Relaxed structures: TaTi3C4

One point defect at a time was put into TaTi3C4: C vacancy (next to 6 Ti); Ta vacancy; C interstitial. The perfect cell has 32 atoms. Its lattice was held, and the atoms relaxed.

TaTi3C4 (Pm-3m), relaxed in r2SCAN:
{"group": "Pm-3m", "cell": {"a": 4.366}, "sites": [["C", "1b", 0.5, 0.5, 0.5], ["C", "3d", 0, 0, 0.5], ["Ta", "1a", 0, 0, 0], ["Ti", "3c", 0, 0.5, 0.5]]}

A neutral C vacancy (next to 6 Ti) in TaTi3C4 (Pm-3m), 32-atom cell, relaxed in r2SCAN:
{"group": "Im-3m", "cell": {"a": 8.731}, "sites": [["C", "6b", 0, 0, 0.5], ["C", "24h", 0, 0.2484, 0.2484], ["Ta", "8c", 0.25, 0.25, 0.25], ["Ti", "12d", 0, 0.25, 0.5], ["Ti", "12e", 0, 0, 0.2628]]}

A neutral C vacancy (next to 6 Ti) in TaTi3C4 (Pm-3m), 32-atom cell, relaxed in PBEsol:
{"group": "Im-3m", "cell": {"a": 8.671}, "sites": [["C", "6b", 0, 0, 0.5], ["C", "24h", 0, 0.2484, 0.2484], ["Ta", "8c", 0.25, 0.25, 0.25], ["Ti", "12d", 0, 0.25, 0.5], ["Ti", "12e", 0, 0, 0.2623]]}

A neutral Ta vacancy in TaTi3C4 (Pm-3m), 32-atom cell, relaxed in r2SCAN:
{"group": "Im-3m", "cell": {"a": 8.731}, "sites": [["C", "8c", 0.25, 0.25, 0.25], ["C", "12d", 0, 0.25, 0.5], ["C", "12e", 0, 0, 0.2558], ["Ta", "6b", 0, 0, 0.5], ["Ti", "24h", 0, 0.247, 0.247]]}

A neutral Ta vacancy in TaTi3C4 (Pm-3m), 32-atom cell, relaxed in PBEsol:
{"group": "Im-3m", "cell": {"a": 8.671}, "sites": [["C", "8c", 0.25, 0.25, 0.25], ["C", "12d", 0, 0.25, 0.5], ["C", "12e", 0, 0, 0.2539], ["Ta", "6b", 0, 0, 0.5], ["Ti", "24h", 0, 0.2474, 0.2474]]}

A neutral C interstitial in TaTi3C4 (Pm-3m), 32-atom cell, relaxed in r2SCAN:
33
Lattice="4.3656 4.3656 4.3656 -4.3656 4.3656 -4.3656 -4.3656 4.3656 4.3656" pbc="T T T"
Ti -2.248 4.29 -2.197
C -0.055 2.194 0.001
C -2.192 4.362 -0.012
C -4.362 6.494 0.006
Ti -2.202 6.536 -0.047
Ta -0.036 0.096 0.096
Ti -6.469 6.506 0.103
C 2.069 2.146 2.146
C 0.004 4.371 2.129
Ti -2.104 4.468 2.14
C -2.181 6.558 2.129
C -4.408 8.627 2.139
Ti -0.024 2.197 2.197
Ti 2.164 4.318 2.17
Ti -4.356 6.533 2.183
Ti 0.01 6.548 2.167
C 2.184 6.495 2.192
Ti -2.226 8.704 2.171
C -0.055 8.732 2.194
C -4.291 10.965 4.123
Ta -0.016 4.295 4.295
Ti -2.248 6.534 4.29
C -0.043 6.505 4.261
Ti 2.139 6.537 4.338
Ta -4.38 8.711 4.323
Ta -0.014 8.689 4.345
C -2.161 4.409 4.409
C 2.171 4.362 4.362
C -2.192 8.719 4.362
Ti -0.308 6.273 6.273
C 1.966 6.618 6.618
C 0.074 8.489 6.6
C 0.864 7.355 7.355

A neutral C interstitial in TaTi3C4 (Pm-3m), 32-atom cell, relaxed in PBEsol:
33
Lattice="4.3354 4.3354 4.3354 -4.3354 4.3354 -4.3354 -4.3354 4.3354 4.3354" pbc="T T T"
Ti -2.234 4.261 -2.18
C -0.056 2.182 0.001
C -2.178 4.331 -0.014
C -4.329 6.448 0.006
Ti -2.185 6.491 -0.049
Ta -0.04 0.096 0.096
Ti -6.419 6.458 0.106
C 2.051 2.128 2.128
C 0.006 4.341 2.113
Ti -2.084 4.441 2.123
C -2.166 6.516 2.113
Ti 0.01 6.505 2.143
C -4.379 8.565 2.122
Ti -0.035 2.181 2.181
Ti 2.15 4.286 2.156
C 2.169 6.449 2.18
Ti -4.326 6.478 2.17
Ti -2.212 8.647 2.156
C -0.056 8.672 2.182
C -4.261 10.889 4.094
C -0.044 6.457 4.23
Ta -0.015 4.265 4.265
C 2.154 4.331 4.331
Ti -2.234 6.491 4.261
Ti 2.123 6.492 4.312
Ta -0.014 8.626 4.321
Ta -4.349 8.657 4.29
C -2.178 8.657 4.331
C -2.151 4.373 4.373
Ti -0.303 6.232 6.232
C 1.955 6.57 6.57
C 0.074 8.43 6.554
C 0.872 7.316 7.316
